Relaxed structures: Fm-3m Cs2TeBr6(100) on P63mc ZnO(11-20)

1 cell of Cs2TeBr6(100) on 2 of ZnO(11-20), with [01-1] along [1-101]; the film is strained by +2.9% and −4.4% in the plane and +1.2% along its normal. The learned potential PET-MAD placed the film on the substrate, for up to three pairs of terminations. DFT then relaxed up to 6 Å on each side of the interface, with the rest of the substrate held and the rest of the film rigid, and the same atoms of each slab alone.

The interface (24 Br, 8 Cs, 56 O, 4 Te and 56 Zn atoms), relaxed in r2SCAN+rVV10:
148
Lattice="5.2019 5.5981 0 -5.2019 5.5981 0 0 0 60.48" pbc="T T F"
O 0.642 4.628 7.607
O -1.96 6.578 7.604
O 3.242 6.578 7.604
O 0.642 10.227 7.607
Zn -0.137 0.711 7.85
Zn -0.137 6.309 7.85
Zn -2.737 4.895 7.852
Zn 2.465 4.895 7.852
O 0.631 1.843 9.226
Zn 0 3.692 9.173
O -1.97 3.761 9.225
O 3.232 3.761 9.225
O 0.631 7.442 9.226
Zn -2.601 7.509 9.175
Zn 2.601 7.509 9.175
Zn 0 9.29 9.173
O 0.618 4.651 10.823
O -1.984 6.548 10.822
O 3.218 6.548 10.822
O 0.618 10.249 10.823
Zn -0.009 0.916 10.856
Zn -2.609 4.683 10.857
Zn 2.592 4.683 10.857
Zn -0.009 6.514 10.856
O 0.627 1.866 12.445
O -1.973 3.732 12.445
Zn 0.002 3.732 12.445
O 3.228 3.732 12.445
Zn -2.599 7.464 12.445
O 0.627 7.464 12.445
Zn 2.603 7.464 12.445
Zn 0.002 9.33 12.445
Zn 0.002 0.933 14.061
Zn -2.599 4.665 14.061
O 0.627 4.665 14.061
Zn 2.603 4.665 14.061
O -1.974 6.531 14.061
Zn 0.002 6.531 14.061
O 3.228 6.531 14.061
O 0.627 10.263 14.061
O 0.627 1.866 15.677
O -1.973 3.732 15.677
Zn 0.002 3.732 15.677
O 3.228 3.732 15.677
Zn -2.599 7.464 15.677
O 0.627 7.464 15.677
Zn 2.603 7.464 15.677
Zn 0.002 9.33 15.677
Zn 0.002 0.933 17.293
Zn -2.599 4.665 17.293
O 0.627 4.665 17.293
Zn 2.603 4.665 17.293
O -1.974 6.531 17.293
Zn 0.002 6.531 17.293
O 3.228 6.531 17.293
O 0.627 10.263 17.293
O 0.627 1.866 18.909
O -1.973 3.732 18.909
Zn 0.002 3.732 18.909
O 3.228 3.732 18.909
Zn -2.599 7.464 18.909
O 0.627 7.464 18.909
Zn 2.603 7.464 18.909
Zn 0.002 9.33 18.909
Zn 0.002 0.933 20.525
Zn -2.599 4.665 20.525
O 0.627 4.665 20.525
Zn 2.603 4.665 20.525
O -1.974 6.531 20.525
Zn 0.002 6.531 20.525
O 3.228 6.531 20.525
O 0.627 10.263 20.525
O 0.627 1.866 22.141
O -1.973 3.732 22.141
Zn 0.002 3.732 22.141
O 3.228 3.732 22.141
Zn -2.599 7.464 22.141
O 0.627 7.464 22.141
Zn 2.603 7.464 22.141
Zn 0.002 9.33 22.141
O 3.241 6.524 23.737
O 0.646 10.271 23.732
Zn 0.016 0.937 23.762
Zn -2.583 4.672 23.763
O 0.63 4.667 23.752
Zn 2.605 4.661 23.757
O -1.976 6.54 23.769
Zn -0.003 6.529 23.754
Zn -0.001 3.715 25.343
Zn 2.601 7.471 25.319
Zn 0.011 9.316 25.303
O 0.639 1.861 25.374
O -1.975 3.742 25.39
O 3.239 3.738 25.367
O 0.626 7.444 25.375
Zn -2.588 7.47 25.401
O 3.276 6.507 26.916
O 0.667 10.253 26.927
Zn 0.054 0.911 27.024
O 0.609 4.638 26.989
Zn -2.566 4.71 27.045
Zn 2.577 4.671 27.007
Zn -0.013 6.484 27.025
O -1.98 6.573 27.05
Zn 2.539 7.654 28.248
Zn -0.221 9.078 28.162
Zn -0.098 3.511 28.403
O 0.707 7.493 28.52
O 0.636 1.805 28.634
O -1.952 3.752 28.634
O 3.209 3.76 28.576
Zn -2.678 7.565 28.664
Br -1.449 6.584 30.664
Cs 1.194 9.671 31.086
Br 0.971 1.18 33.547
Br 3.609 3.947 33.484
Te -1.531 6.838 33.498
Br 1.178 6.906 33.527
Br -1.453 4.114 33.618
Cs 1.098 4.058 36.246
Br -1.517 6.877 36.165
Br 3.69 6.836 36.301
Cs 1.084 9.642 36.25
Br -1.528 3.968 39.01
Br 3.705 4.11 39.01
Br 0.996 6.82 39.008
Te 3.69 6.838 39.008
Br -4.018 6.861 39.008
Br 3.691 6.838 41.727
Cs 1.088 4.043 41.758
Br -1.512 6.839 41.797
Cs 1.088 9.639 41.764
Br 0.996 1.222 44.514
Br 3.674 3.968 44.517
Br -1.497 4.11 44.516
Te -1.511 6.838 44.515
Br 1.184 6.861 44.514
Br -1.511 6.835 47.235
Cs 1.093 4.037 47.262
Cs 1.092 9.638 47.279
Br 3.695 6.837 47.389
Br 1.193 1.316 50.045
Br -1.586 3.95 50.034
Br 3.767 4.121 50.03
Br 0.984 6.753 50.045
Te 3.69 6.835 50.098
Cs 1.094 4.033 52.42
Br 3.69 6.836 52.848

The strained slab of Fm-3m Cs2TeBr6(100) alone (24 Br, 8 Cs and 4 Te atoms), relaxed in r2SCAN+rVV10:
36
Lattice="5.2019 5.5981 0 -5.2019 5.5981 0 0 0 35.84" pbc="T T F"
Br -1.495 6.811 6.834
Cs 1.114 9.6 7.263
Br 0.993 1.122 9.633
Br 3.614 3.932 9.636
Te -1.504 6.817 9.583
Br 1.201 6.904 9.649
Br -1.415 4.102 9.658
Br -1.503 6.826 12.293
Cs 1.106 4.044 12.406
Br 3.702 6.827 12.448
Cs 1.105 9.639 12.422
Br -1.518 3.961 15.168
Br 3.715 4.103 15.168
Br 1.006 6.813 15.166
Te 3.7 6.831 15.166
Br -4.008 6.854 15.166
Cs 1.098 4.037 17.916
Br 3.7 6.831 17.885
Cs 1.098 9.632 17.922
Br -1.502 6.832 17.955
Br 1.006 1.215 20.672
Br -1.487 4.103 20.674
Te -1.502 6.831 20.673
Br 1.193 6.854 20.672
Br -1.518 9.559 20.674
Cs 1.103 4.03 23.42
Br -1.501 6.828 23.392
Cs 1.102 9.632 23.437
Br 3.704 6.831 23.547
Br 1.203 1.309 26.203
Br -1.576 3.943 26.192
Br 3.776 4.114 26.188
Br 0.994 6.746 26.203
Te 3.7 6.829 26.256
Cs 1.104 4.026 28.578
Br 3.7 6.829 29.006
